Relaxed structures from a DFT study of interstitial H in amorphous In-Ga-Zn oxide (In:Ga:Zn = 1:4:1)

They can include metastable forms and reference structures, such as a clean host or a free molecule. Learned potentials proposed many of the starting structures, and made any amorphous part.

A periodic cell (Ga48HIn12O102Zn12, charge +1), relaxed in HSE06:
175
Lattice="12.8658 0 0 0 12.8658 0 0 0 12.8658" pbc="T T T"
O 4.72 6.322 0.02
O 10.265 1.632 0.121
O 8.848 11.721 0.132
O 12.518 3.587 0.373
Ga 9.754 6.683 0.376
O 7.387 1.86 0.508
Ga 8.778 0.625 0.629
O 1.756 6.893 0.599
In 6.601 7.092 0.585
Zn 8.062 9.933 0.621
O 4.242 0.476 0.709
Ga 7.965 3.832 0.747
Ga 4.209 11.316 0.728
Zn 4.662 4.516 0.779
O 11.533 6.992 0.789
O 9.606 4.8 0.86
O 0.259 9.272 0.93
O 2.298 11.652 1.066
Zn 12.16 5.239 1.243
Ga 5.707 1.524 1.306
Ga 11.532 2.298 1.283
In 2.03 0.883 1.393
O 6.44 9.002 1.375
O 6.697 5.161 1.474
O 12.794 1.016 1.734
O 3.098 4.526 1.948
Ga 1.986 5.945 2.136
O 9.157 6.938 2.233
O 9.236 9.923 2.151
O 5.335 3.047 2.262
O 9.255 0.396 2.44
O 4.407 10.723 2.512
Ga 12.535 9.6 2.573
O 11.738 11.328 2.553
Ga 9.882 11.541 2.603
O 8.141 3.367 2.657
O 6.339 0.5 2.772
O 10.985 3.12 2.826
O 0.4 5.373 2.805
O 2.494 2.039 3.007
In 9.501 4.984 3.042
Ga 5.665 9.407 2.958
Zn 2.527 10.914 3.005
O 2.911 7.226 3.149
Ga 9.626 8.415 3.127
Ga 12.74 12.734 3.149
Ga 3.789 3.371 3.288
Ga 6.526 4.306 3.293
O 1.208 9.695 3.588
O 1.623 12.553 3.637
O 11.334 8.752 3.673
In 8.042 1.534 3.822
O 5.685 7.752 3.828
O 4.848 4.828 4.031
Ga 4.309 6.525 4.124
O 6.472 10.66 4.111
Ga 5.662 12.326 4.117
O 7.617 5.555 4.298
Ga 11.263 2.316 4.445
Ga 2.041 8.261 4.477
O 8.387 8.638 4.519
O 9.457 11.459 4.468
O 11.784 0.509 4.564
Ga 2.748 0.959 4.551
O 10.654 5.637 4.573
O 4.168 2.187 4.787
In 12.774 5.425 4.846
O 6.883 3.07 4.9
O 0.478 7.446 4.902
Ga 7.25 7.238 5.003
Ga 8.045 10.386 4.994
O 3.981 12.325 4.951
O 9.623 1.985 5.215
O 12.47 3.304 5.345
O 3.332 9.365 5.261
O 6.724 0.425 5.396
Ga 12.068 8.725 5.469
O 12.146 10.712 5.508
H 0.194 11.036 5.455
Ga 10.842 12.073 5.514
O 3.44 6.868 5.718
Ga 5.681 2.005 5.773
O 1.737 4.811 5.898
Zn 7.685 4.45 6.056
O 1.851 1.478 6.154
Ga 3.496 10.996 6.185
Ga 1.089 3.182 6.405
Ga 10.196 5.964 6.363
O 6.171 7.65 6.469
O 10.687 8.163 6.503
Ga 4.449 8.33 6.532
O 8.517 6.767 6.553
O 1.707 11.446 6.642
O 8.022 10.638 6.791
O 9.404 4.277 6.931
O 11.949 5.827 6.907
Ga 9.714 2.475 7.047
O 0.448 8.745 7.03
Zn 7.896 12.679 7.04
O 4.827 10.128 7.11
O 10.222 12.477 7.125
Ga 2.639 5.961 7.188
Zn 9.127 8.863 7.228
O 6.449 5.07 7.42
Ga 1.866 0.262 7.53
O 5.238 2.329 7.505
O 8.275 1.585 7.742
Ga 0.75 10.321 7.844
Ga 7.198 6.76 7.898
Ga 12.655 7.214 7.87
O 11.226 1.973 7.967
O 3.454 4.507 8.056
O 3.791 7.56 8.077
O 3.537 12.59 8.161
O 0.913 3.234 8.256
Ga 5.246 4.07 8.296
In 6.46 10.373 8.375
O 6.433 12.507 8.4
O 1.366 6.428 8.489
O 7.692 8.617 8.528
Ga 11.432 12.776 8.461
O 12.078 10.876 8.642
O 0.469 0.321 8.675
Ga 5.043 0.938 8.809
Ga 12.078 3.201 9.013
O 2.095 10.088 9.095
Ga 2.488 3.473 9.239
O 11.666 7.712 9.351
Ga 3.173 8.603 9.408
Ga 7.982 1.542 9.547
O 3.469 1.994 9.63
O 11.147 4.66 9.595
O 7.881 6.319 9.571
Ga 3.372 11.484 9.706
O 6.288 2.178 9.862
O 4.461 9.953 9.888
O 9.23 2.755 10.127
O 5.244 4.696 10.066
O 10.86 0.046 10.213
In 8.976 4.764 10.317
Zn 1.655 6.168 10.442
In 11.854 9.692 10.372
Ga 11.528 6.247 10.453
O 6.974 10.391 10.462
O 4.886 12.751 10.489
In 8.286 8.242 10.576
O 12.492 2.289 10.67
O 9.824 9.749 10.713
In 0.385 0.205 10.791
O 8.082 0.183 10.802
O 1.922 4.201 10.822
Zn 4.97 6.417 10.847
O 3.187 7.345 10.753
Ga 6.55 12.1 11.037
Zn 10.546 1.769 11.095
Zn 9.564 11.634 11.115
O 2.353 12.198 11.067
Ga 6.026 3.442 11.164
O 9.918 6.372 11.338
O 6.132 7.967 11.347
O 0.649 8.782 11.309
O 0.08 6.109 11.547
Ga 5.385 9.651 11.506
In 3.655 1.251 11.582
O 12.578 11.367 11.649
O 7.518 4.262 11.845
Ga 0.761 3.249 11.855
O 1.701 1.669 12.325
O 4.861 2.851 12.446
In 1.405 10.451 12.417
O 3.667 9.67 12.592
O 5.793 11.212 12.57
O 8.423 7.973 12.722
Ga 0.193 7.652 12.771
Zn 3.318 7.72 12.755

A periodic cell (Ga48HIn12O102Zn12, charge +1), relaxed in r2SCAN:
175
Lattice="12.8658 0 0 0 12.8658 0 0 0 12.8658" pbc="T T T"
O 10.28 1.551 0.107
O 4.724 6.341 0.062
O 12.519 3.55 0.389
Ga 9.751 6.721 0.353
O 7.398 1.889 0.469
Ga 8.747 0.617 0.62
O 1.775 6.802 0.558
In 6.624 7.106 0.599
Zn 7.951 10.012 0.589
O 4.208 0.485 0.76
Ga 8.001 3.853 0.755
Zn 4.677 4.539 0.81
O 11.524 7.027 0.834
Ga 4.161 11.311 0.764
O 9.674 4.814 0.874
O 0.441 9.175 1.075
O 2.27 11.644 1.128
Zn 12.068 5.202 1.228
Ga 5.697 1.573 1.272
Ga 11.536 2.25 1.284
In 2.046 0.908 1.417
O 6.467 9.004 1.428
O 6.715 5.161 1.488
O 12.804 0.981 1.756
O 3.119 4.554 1.99
O 9.259 10.003 2.023
Ga 1.942 5.931 2.145
O 9.074 6.954 2.184
O 5.339 3.069 2.286
O 9.25 0.332 2.4
O 4.389 10.693 2.538
O 8.159 3.362 2.647
Ga 12.448 9.549 2.566
O 11.771 11.311 2.563
O 6.362 0.507 2.711
Ga 9.928 11.531 2.723
O 10.992 3.075 2.825
O 0.356 5.316 2.775
Ga 9.519 8.464 3.035
Ga 5.664 9.403 2.993
O 2.456 2.083 3.055
In 9.503 4.998 3.062
Zn 2.572 10.94 3.082
O 2.839 7.258 3.161
Ga 12.774 12.719 3.193
Ga 3.793 3.382 3.324
Ga 6.53 4.299 3.316
O 11.209 8.792 3.666
O 1.66 12.557 3.678
In 8.069 1.539 3.818
O 5.658 7.742 3.836
O 1.092 9.839 3.763
O 4.85 4.842 4.086
Ga 4.274 6.529 4.087
O 6.48 10.675 4.119
Ga 5.697 12.359 4.085
O 7.635 5.545 4.298
Ga 11.307 2.261 4.441
O 8.33 8.645 4.469
H 0.699 10.349 4.527
O 9.5 11.407 4.531
O 11.767 0.434 4.593
Ga 2.779 0.975 4.579
O 10.65 5.679 4.583
O 0.367 7.464 4.708
Ga 2.045 8.129 4.672
O 4.232 2.16 4.763
In 12.766 5.395 4.833
O 6.899 3.084 4.915
O 4.026 12.333 4.943
Ga 7.24 7.216 5.008
Ga 8.034 10.384 5.034
O 9.643 2.06 5.183
O 3.299 9.392 5.238
O 6.806 0.423 5.344
O 12.511 3.273 5.336
Ga 11.973 8.68 5.477
Ga 10.971 11.884 5.598
O 3.347 6.909 5.691
O 12.244 10.569 5.668
Ga 5.729 1.977 5.796
O 1.762 4.832 5.92
Zn 7.702 4.444 6.093
O 1.91 1.506 6.189
Ga 3.539 11.02 6.187
Ga 1.12 3.196 6.43
Ga 10.205 6.024 6.386
O 6.112 7.561 6.454
O 10.631 8.085 6.548
Ga 4.445 8.336 6.532
O 8.466 6.767 6.562
O 1.786 11.502 6.62
O 8.063 10.62 6.826
O 11.991 5.805 6.893
O 0.528 8.602 6.943
Ga 9.761 2.523 7.008
O 9.436 4.33 6.962
Zn 8.003 12.692 7.019
O 4.852 10.108 7.084
O 10.233 12.52 7.107
Ga 2.712 5.915 7.251
Zn 9.076 8.842 7.259
O 5.182 2.226 7.495
O 6.473 4.991 7.497
Ga 0.595 10.333 7.511
Ga 1.91 0.279 7.555
O 8.262 1.669 7.629
O 11.259 1.996 7.95
Ga 7.138 6.731 7.916
Ga 12.732 7.145 7.894
O 3.535 4.443 8.064
O 3.811 7.507 8.067
O 3.559 12.534 8.225
O 6.415 12.522 8.211
O 0.938 3.265 8.28
Ga 5.342 3.924 8.428
In 6.44 10.44 8.412
Ga 11.477 12.826 8.431
O 7.602 8.624 8.525
O 1.43 6.392 8.564
O 12.067 10.896 8.556
O 0.512 0.346 8.699
Ga 5.068 0.853 8.824
Ga 12.09 3.234 9.017
O 1.946 9.988 8.96
Ga 2.533 3.459 9.26
O 11.723 7.721 9.334
Ga 7.977 1.667 9.431
Ga 3.049 8.526 9.361
O 3.485 1.954 9.635
O 11.158 4.713 9.552
O 7.848 6.353 9.596
Ga 3.152 11.322 9.6
O 6.346 2.492 9.706
O 4.367 9.924 9.849
O 9.275 2.791 10.086
O 10.957 0.058 10.208
O 5.16 4.742 10.16
In 8.991 4.8 10.278
In 11.915 9.717 10.305
O 8.159 0.208 10.506
Zn 1.68 6.108 10.537
Ga 11.547 6.272 10.456
O 6.947 10.422 10.505
O 5.198 0.084 10.604
In 8.233 8.313 10.569
O 9.844 9.797 10.621
O 12.477 2.322 10.671
In 0.411 0.221 10.826
O 3.155 7.352 10.775
O 1.973 4.168 10.865
Zn 4.963 6.472 10.863
Zn 9.537 11.668 10.855
Zn 10.533 1.766 11.076
O 2.426 12.154 11.057
Ga 6.04 3.52 11.22
O 9.933 6.405 11.334
Ga 6.76 12.127 11.294
O 6.085 8.013 11.365
O 0.616 8.75 11.365
Ga 5.309 9.694 11.465
In 3.7 1.189 11.578
O 0.062 6.047 11.586
O 12.627 11.342 11.656
Ga 0.763 3.237 11.863
O 7.565 4.321 11.864
O 1.689 1.617 12.299
O 4.905 2.834 12.495
In 1.433 10.41 12.459
O 3.592 9.658 12.61
O 5.71 11.165 12.619
O 8.424 8.036 12.698
O 8.367 11.831 12.7
Ga 0.205 7.604 12.804
Zn 3.321 7.718 12.792

A periodic cell (Ga48HIn12O102Zn12, charge +1), relaxed in HSE06:
175
Lattice="12.8658 0 0 0 12.8658 0 0 0 12.8658" pbc="T T T"
O 10.29 1.525 0.113
O 4.727 6.355 0.063
O 12.516 3.542 0.374
Ga 9.758 6.713 0.362
O 7.404 1.896 0.49
Ga 8.744 0.617 0.624
O 1.769 6.833 0.59
In 6.621 7.112 0.588
Zn 7.966 10.005 0.596
O 4.223 0.482 0.745
Ga 4.161 11.303 0.749
Ga 7.989 3.863 0.765
Zn 4.671 4.546 0.809
O 11.531 7.01 0.833
O 9.654 4.817 0.897
O 0.415 9.197 1.073
O 2.274 11.652 1.114
Zn 12.091 5.192 1.238
Ga 5.698 1.575 1.275
Ga 11.545 2.239 1.278
In 2.054 0.903 1.397
O 6.484 8.993 1.437
O 6.713 5.178 1.488
O 12.823 0.98 1.75
O 3.113 4.547 1.987
O 9.271 10.009 2.03
Ga 1.95 5.93 2.154
O 9.093 6.97 2.189
O 5.343 3.076 2.28
O 9.223 0.326 2.406
O 4.376 10.662 2.512
Ga 12.444 9.564 2.574
O 11.769 11.322 2.571
O 6.353 0.53 2.729
O 8.152 3.38 2.661
Ga 9.928 11.54 2.728
O 10.993 3.052 2.815
O 0.369 5.315 2.79
O 2.49 2.052 3.029
Ga 9.525 8.475 3.047
Ga 5.667 9.407 2.988
In 9.482 5.022 3.062
Zn 2.562 10.938 3.057
O 2.843 7.243 3.178
Ga 12.782 12.727 3.19
Ga 3.798 3.375 3.312
Ga 6.525 4.311 3.316
O 11.217 8.791 3.668
O 1.66 12.549 3.679
In 8.063 1.561 3.817
O 1.094 9.832 3.762
O 5.648 7.761 3.856
O 4.843 4.845 4.067
Ga 4.28 6.532 4.103
O 6.483 10.691 4.104
Ga 5.707 12.375 4.099
O 7.621 5.562 4.296
Ga 11.299 2.26 4.434
O 8.321 8.654 4.468
H 0.708 10.336 4.526
O 9.508 11.398 4.532
O 11.767 0.436 4.581
Ga 2.783 0.966 4.568
O 10.649 5.66 4.572
O 0.371 7.461 4.731
Ga 2.047 8.113 4.677
O 4.222 2.164 4.766
In 12.761 5.394 4.837
O 6.891 3.095 4.916
O 4.03 12.324 4.935
Ga 7.232 7.229 5.015
Ga 8.032 10.393 5.024
O 9.64 2.048 5.181
O 6.804 0.445 5.346
O 12.506 3.269 5.327
O 3.292 9.37 5.256
Ga 11.977 8.682 5.486
Ga 10.983 11.882 5.589
O 3.348 6.894 5.7
O 12.252 10.568 5.665
Ga 5.72 1.994 5.794
O 1.748 4.821 5.926
Zn 7.692 4.457 6.094
O 1.903 1.496 6.172
Ga 3.539 11.004 6.171
Ga 1.11 3.184 6.421
Ga 10.2 6.022 6.368
O 6.108 7.554 6.466
O 10.622 8.087 6.535
Ga 4.442 8.327 6.544
O 8.464 6.768 6.554
O 1.797 11.484 6.63
O 8.053 10.621 6.814
O 9.436 4.326 6.933
O 11.978 5.815 6.88
Ga 9.762 2.525 7.003
O 0.508 8.601 6.962
Zn 7.989 12.703 7.025
O 4.847 10.104 7.085
O 10.252 12.508 7.099
Ga 2.699 5.903 7.25
Zn 9.074 8.849 7.256
Ga 1.902 0.269 7.536
O 5.196 2.236 7.499
O 6.483 4.998 7.517
Ga 0.6 10.326 7.526
O 8.286 1.662 7.653
Ga 7.159 6.73 7.921
Ga 12.721 7.137 7.898
O 11.252 1.999 7.954
O 3.538 4.449 8.073
O 3.78 7.517 8.067
O 6.401 12.515 8.208
O 3.544 12.556 8.235
O 0.944 3.236 8.272
Ga 5.345 3.93 8.435
In 6.44 10.441 8.394
Ga 11.471 12.815 8.432
O 7.598 8.628 8.524
O 1.413 6.365 8.551
O 12.072 10.884 8.57
O 0.505 0.33 8.681
Ga 5.066 0.857 8.822
Ga 12.1 3.219 9.021
O 1.947 9.995 8.968
Ga 2.532 3.453 9.252
O 11.728 7.706 9.347
Ga 7.988 1.68 9.449
Ga 3.055 8.543 9.367
O 3.51 1.974 9.646
O 11.181 4.696 9.568
O 7.904 6.367 9.59
Ga 3.146 11.335 9.597
O 6.357 2.501 9.708
O 4.357 9.937 9.849
O 9.276 2.802 10.118
O 10.949 0.05 10.2
O 5.179 4.752 10.161
In 8.999 4.803 10.31
In 11.904 9.711 10.308
O 8.149 0.208 10.507
Zn 1.677 6.104 10.519
Ga 11.558 6.257 10.467
O 6.936 10.426 10.482
O 5.199 0.097 10.601
In 8.223 8.323 10.564
O 9.839 9.789 10.625
O 12.495 2.293 10.669
In 0.421 0.21 10.799
O 1.953 4.161 10.847
O 3.145 7.359 10.769
Zn 4.946 6.476 10.87
Zn 9.532 11.668 10.867
O 2.421 12.175 11.044
Zn 10.541 1.753 11.08
Ga 6.043 3.522 11.217
Ga 6.752 12.123 11.276
O 9.959 6.366 11.36
O 6.083 8.022 11.36
O 0.592 8.768 11.38
Ga 5.303 9.698 11.45
In 3.712 1.198 11.575
O 0.079 6.066 11.591
O 12.634 11.353 11.64
Ga 0.771 3.219 11.86
O 7.562 4.317 11.871
O 1.715 1.625 12.302
O 4.912 2.84 12.491
In 1.413 10.417 12.466
O 3.576 9.67 12.594
O 5.706 11.157 12.601
O 8.42 8.009 12.684
O 8.364 11.834 12.701
Ga 0.201 7.612 12.812
Zn 3.312 7.725 12.784

A periodic cell (Ga48HIn12O102Zn12, charge +1), relaxed in r2SCAN:
175
Lattice="12.8658 0 0 0 12.8658 0 0 0 12.8658" pbc="T T T"
O 4.709 6.328 0.03
O 10.299 1.541 0.146
O 12.558 3.503 0.435
Ga 9.749 6.71 0.374
O 7.399 1.9 0.486
Ga 8.75 0.628 0.647
O 1.742 6.886 0.56
In 6.606 7.102 0.557
Zn 7.96 10.013 0.58
O 4.21 0.473 0.753
Ga 7.979 3.856 0.775
Zn 4.682 4.534 0.793
O 11.527 6.964 0.842
O 0.082 9.282 0.784
Ga 4.177 11.3 0.753
O 9.648 4.803 0.878
O 2.281 11.615 1.062
Zn 12.087 5.168 1.236
Ga 5.687 1.574 1.275
Ga 11.561 2.207 1.335
In 2.049 0.86 1.438
O 6.467 8.995 1.413
O 6.7 5.178 1.504
O 12.824 0.949 1.832
O 3.089 4.499 1.917
Ga 1.964 5.91 2.091
O 9.229 10.023 2.051
O 9.085 6.955 2.208
O 5.335 3.084 2.282
O 9.251 0.34 2.422
Ga 12.456 9.54 2.478
O 4.412 10.728 2.546
O 11.775 11.312 2.609
O 6.346 0.529 2.727
O 8.149 3.373 2.669
Ga 9.941 11.538 2.743
O 11.011 3.082 2.848
O 0.389 5.326 2.775
Ga 9.527 8.475 3.042
Ga 5.707 9.443 2.977
Zn 2.517 10.843 2.986
O 2.465 2.059 3.061
In 9.506 4.996 3.066
O 2.901 7.197 3.108
Ga 3.778 3.39 3.303
Ga 6.515 4.315 3.329
O 1.191 9.543 3.343
Ga 12.819 12.663 3.276
O 11.225 8.799 3.637
O 1.728 12.51 3.685
In 8.076 1.546 3.833
O 5.673 7.831 3.918
O 4.819 4.885 4.068
Ga 4.308 6.593 4.129
O 6.519 10.703 4.107
Ga 5.702 12.367 4.102
O 7.628 5.553 4.321
Ga 1.966 8.185 4.424
Ga 11.349 2.278 4.466
O 8.367 8.652 4.509
O 11.813 0.457 4.649
Ga 2.801 0.978 4.605
O 10.66 5.644 4.596
O 9.496 11.442 4.551
O 4.218 2.223 4.777
In 12.775 5.41 4.823
O 0.359 7.442 4.783
O 6.883 3.092 4.919
Ga 7.277 7.226 5.036
Ga 8.049 10.398 5.054
O 4.093 12.421 5.07
O 9.671 2.065 5.188
O 2.793 9.811 5.195
H 1.95 10.302 5.175
O 6.833 0.439 5.35
O 12.589 3.299 5.322
Ga 11.992 8.743 5.42
Ga 10.947 11.932 5.628
O 3.347 7.198 5.66
O 12.19 10.608 5.732
Ga 5.717 1.971 5.794
O 1.811 4.922 5.951
Zn 7.707 4.421 6.095
O 1.961 1.565 6.236
Ga 1.175 3.256 6.447
Ga 10.233 5.973 6.397
Ga 3.587 11.205 6.405
O 6.152 7.444 6.512
O 8.525 6.768 6.589
O 10.721 8.067 6.579
Ga 4.534 8.226 6.722
O 1.735 11.619 6.678
O 8.081 10.585 6.849
O 12.016 5.761 6.934
O 4.874 10.009 6.924
Ga 9.746 2.499 7.016
O 9.437 4.308 6.964
O 0.503 8.667 6.958
O 10.201 12.565 7.139
Zn 8.01 12.672 7.052
Ga 2.696 5.953 7.282
Zn 9.12 8.817 7.256
Ga 0.498 10.421 7.428
O 5.168 2.193 7.506
O 6.516 4.942 7.535
Ga 1.921 0.362 7.632
O 8.24 1.671 7.651
Ga 12.591 7.245 7.831
O 11.253 2.011 7.963
Ga 7.21 6.675 7.954
O 3.51 4.435 8.074
O 3.819 7.367 8.161
O 3.595 12.425 8.15
O 6.382 12.443 8.153
O 0.93 3.361 8.292
Ga 5.343 3.902 8.438
Ga 11.459 0.008 8.461
O 7.632 8.593 8.531
In 6.423 10.379 8.454
O 1.415 6.647 8.619
O 12.072 10.971 8.594
O 0.501 0.444 8.731
Ga 5.093 0.793 8.803
O 1.971 9.904 8.887
Ga 12.082 3.25 9.028
Ga 2.512 8.177 9.249
Ga 2.538 3.418 9.269
O 11.644 7.739 9.337
Ga 7.983 1.694 9.459
O 3.385 1.832 9.57
O 11.131 4.717 9.551
O 7.848 6.337 9.649
Ga 3.181 11.168 9.568
O 6.345 2.52 9.705
O 4.575 10.012 9.742
O 9.277 2.792 10.146
O 10.959 0.076 10.241
O 5.11 4.731 10.162
In 8.988 4.794 10.341
In 11.928 9.728 10.301
Ga 11.533 6.274 10.437
O 8.164 0.192 10.464
O 7.067 10.401 10.547
O 5.262 0.127 10.596
In 8.26 8.333 10.583
O 12.47 2.337 10.676
O 9.877 9.8 10.655
In 0.436 0.205 10.82
Zn 1.724 5.998 10.756
Zn 4.955 6.504 10.791
O 3.121 7.305 10.773
Zn 9.542 11.667 10.848
O 2.001 4.088 10.909
O 2.464 12.094 10.976
Zn 10.548 1.769 11.12
Ga 6.016 3.529 11.227
O 0.702 8.689 11.22
Ga 6.796 12.113 11.304
O 9.94 6.407 11.355
O 6.086 8.005 11.352
Ga 5.322 9.697 11.411
In 3.702 1.127 11.555
O 0.025 6.018 11.596
O 12.66 11.324 11.609
Ga 0.766 3.162 11.893
O 7.526 4.337 11.889
O 1.679 1.531 12.289
In 1.455 10.371 12.392
O 4.884 2.807 12.482
O 3.606 9.65 12.56
O 5.711 11.157 12.593
Ga 0.152 7.621 12.747
O 8.427 8.029 12.711
O 8.361 11.857 12.709
Zn 3.336 7.724 12.769

A periodic cell (Ga48HIn12O102Zn12, charge +1), relaxed in HSE06:
175
Lattice="12.8658 0 0 0 12.8658 0 0 0 12.8658" pbc="T T T"
O 4.711 6.343 0.033
O 10.307 1.517 0.154
O 12.556 3.494 0.419
Ga 9.755 6.702 0.383
O 7.403 1.909 0.508
In 6.602 7.112 0.548
O 1.736 6.902 0.584
Zn 7.973 10.009 0.586
O 4.222 0.471 0.737
Ga 8.746 0.631 0.654
Ga 4.173 11.29 0.739
Ga 7.969 3.867 0.787
Zn 4.677 4.542 0.795
O 11.532 6.951 0.843
O 0.075 9.288 0.8
O 9.632 4.808 0.905
O 2.283 11.621 1.053
Zn 12.106 5.159 1.245
Ga 5.686 1.58 1.278
Ga 11.57 2.199 1.329
In 2.058 0.852 1.417
O 6.486 8.986 1.424
O 6.699 5.196 1.504
O 12.844 0.949 1.824
O 3.088 4.503 1.925
Ga 1.968 5.914 2.1
O 9.24 10.031 2.055
O 9.104 6.971 2.213
O 5.342 3.093 2.279
O 9.223 0.334 2.431
Ga 12.457 9.555 2.492
O 4.402 10.696 2.518
O 11.774 11.324 2.617
O 6.337 0.553 2.744
O 8.144 3.393 2.684
Ga 9.942 11.548 2.749
O 11.015 3.059 2.84
O 0.4 5.323 2.788
O 2.509 2.029 3.03
Ga 9.531 8.489 3.049
Ga 5.709 9.448 2.974
Zn 2.517 10.847 2.986
In 9.486 5.021 3.069
O 2.899 7.194 3.12
Ga 3.787 3.388 3.295
Ga 6.512 4.33 3.33
O 1.191 9.545 3.35
Ga 12.825 12.675 3.27
O 11.227 8.807 3.643
O 1.725 12.51 3.689
In 8.07 1.569 3.835
O 5.664 7.847 3.93
O 4.817 4.895 4.054
Ga 4.309 6.6 4.134
O 6.518 10.718 4.098
Ga 5.717 12.386 4.118
O 7.619 5.571 4.319
Ga 1.961 8.183 4.423
Ga 11.343 2.278 4.461
O 8.358 8.661 4.506
O 11.812 0.457 4.639
Ga 2.806 0.974 4.592
O 10.661 5.629 4.589
O 9.502 11.434 4.552
O 4.205 2.235 4.786
In 12.772 5.412 4.827
O 0.359 7.44 4.79
O 6.876 3.106 4.922
Ga 7.271 7.237 5.039
Ga 8.045 10.406 5.047
O 4.095 12.417 5.061
O 9.67 2.055 5.188
O 2.795 9.803 5.19
H 1.955 10.289 5.182
O 12.586 3.299 5.314
O 6.831 0.464 5.353
Ga 11.988 8.737 5.428
Ga 10.954 11.932 5.622
O 3.35 7.191 5.661
O 12.183 10.6 5.746
Ga 5.709 1.991 5.794
O 1.8 4.914 5.964
Zn 7.696 4.438 6.099
O 1.949 1.554 6.217
Ga 1.164 3.247 6.44
Ga 10.23 5.969 6.386
Ga 3.589 11.198 6.395
O 6.155 7.443 6.518
O 8.525 6.768 6.582
O 10.713 8.066 6.576
Ga 4.535 8.217 6.719
O 1.737 11.59 6.675
O 8.07 10.585 6.839
O 9.437 4.303 6.941
O 12.008 5.769 6.923
O 4.863 10 6.927
Ga 9.747 2.499 7.013
O 0.491 8.658 6.967
O 10.217 12.553 7.136
Zn 7.999 12.678 7.064
Ga 2.694 5.943 7.284
Zn 9.113 8.823 7.254
Ga 0.489 10.407 7.431
O 5.185 2.201 7.513
Ga 1.902 0.341 7.599
O 6.521 4.953 7.553
O 8.262 1.663 7.674
Ga 12.581 7.239 7.836
O 11.247 2.011 7.967
Ga 7.228 6.678 7.958
O 3.514 4.437 8.087
O 3.577 12.43 8.139
O 6.363 12.432 8.146
O 3.806 7.363 8.15
O 0.934 3.332 8.284
In 6.414 10.379 8.448
Ga 5.351 3.906 8.451
O 7.621 8.599 8.531
Ga 11.454 12.863 8.464
O 1.412 6.642 8.614
O 12.079 10.958 8.608
O 0.497 0.426 8.713
Ga 5.084 0.79 8.796
O 1.972 9.894 8.889
Ga 12.09 3.234 9.032
Ga 2.508 8.17 9.234
Ga 2.54 3.405 9.261
O 11.653 7.726 9.35
Ga 7.992 1.706 9.475
O 3.414 1.845 9.582
O 11.154 4.702 9.562
O 7.909 6.354 9.639
Ga 3.171 11.169 9.556
O 6.361 2.539 9.707
O 4.577 10.034 9.733
O 10.953 0.065 10.236
O 9.279 2.8 10.173
O 5.128 4.741 10.167
In 11.92 9.724 10.309
In 8.996 4.795 10.367
Ga 11.54 6.261 10.447
O 8.155 0.192 10.462
O 7.066 10.403 10.533
O 5.271 0.141 10.591
In 8.245 8.348 10.578
O 12.485 2.307 10.673
Zn 1.71 5.989 10.726
O 9.875 9.792 10.66
In 0.457 0.195 10.796
Zn 4.935 6.508 10.801
O 3.105 7.305 10.763
O 1.982 4.079 10.888
Zn 9.535 11.665 10.854
O 2.465 12.108 10.955
Zn 10.556 1.753 11.124
Ga 6.021 3.533 11.228
O 0.674 8.706 11.244
O 6.079 8.015 11.348
Ga 6.791 12.109 11.292
O 9.963 6.364 11.381
Ga 5.311 9.701 11.396
In 3.718 1.13 11.552
O 0.035 6.034 11.602
O 12.672 11.334 11.597
Ga 0.772 3.143 11.888
O 7.528 4.333 11.897
O 1.7 1.53 12.285
In 1.433 10.373 12.406
O 4.891 2.814 12.48
O 3.587 9.658 12.542
O 5.699 11.149 12.573
O 8.422 8.004 12.695
O 8.348 11.865 12.711
Ga 0.149 7.625 12.76
Zn 3.319 7.727 12.757
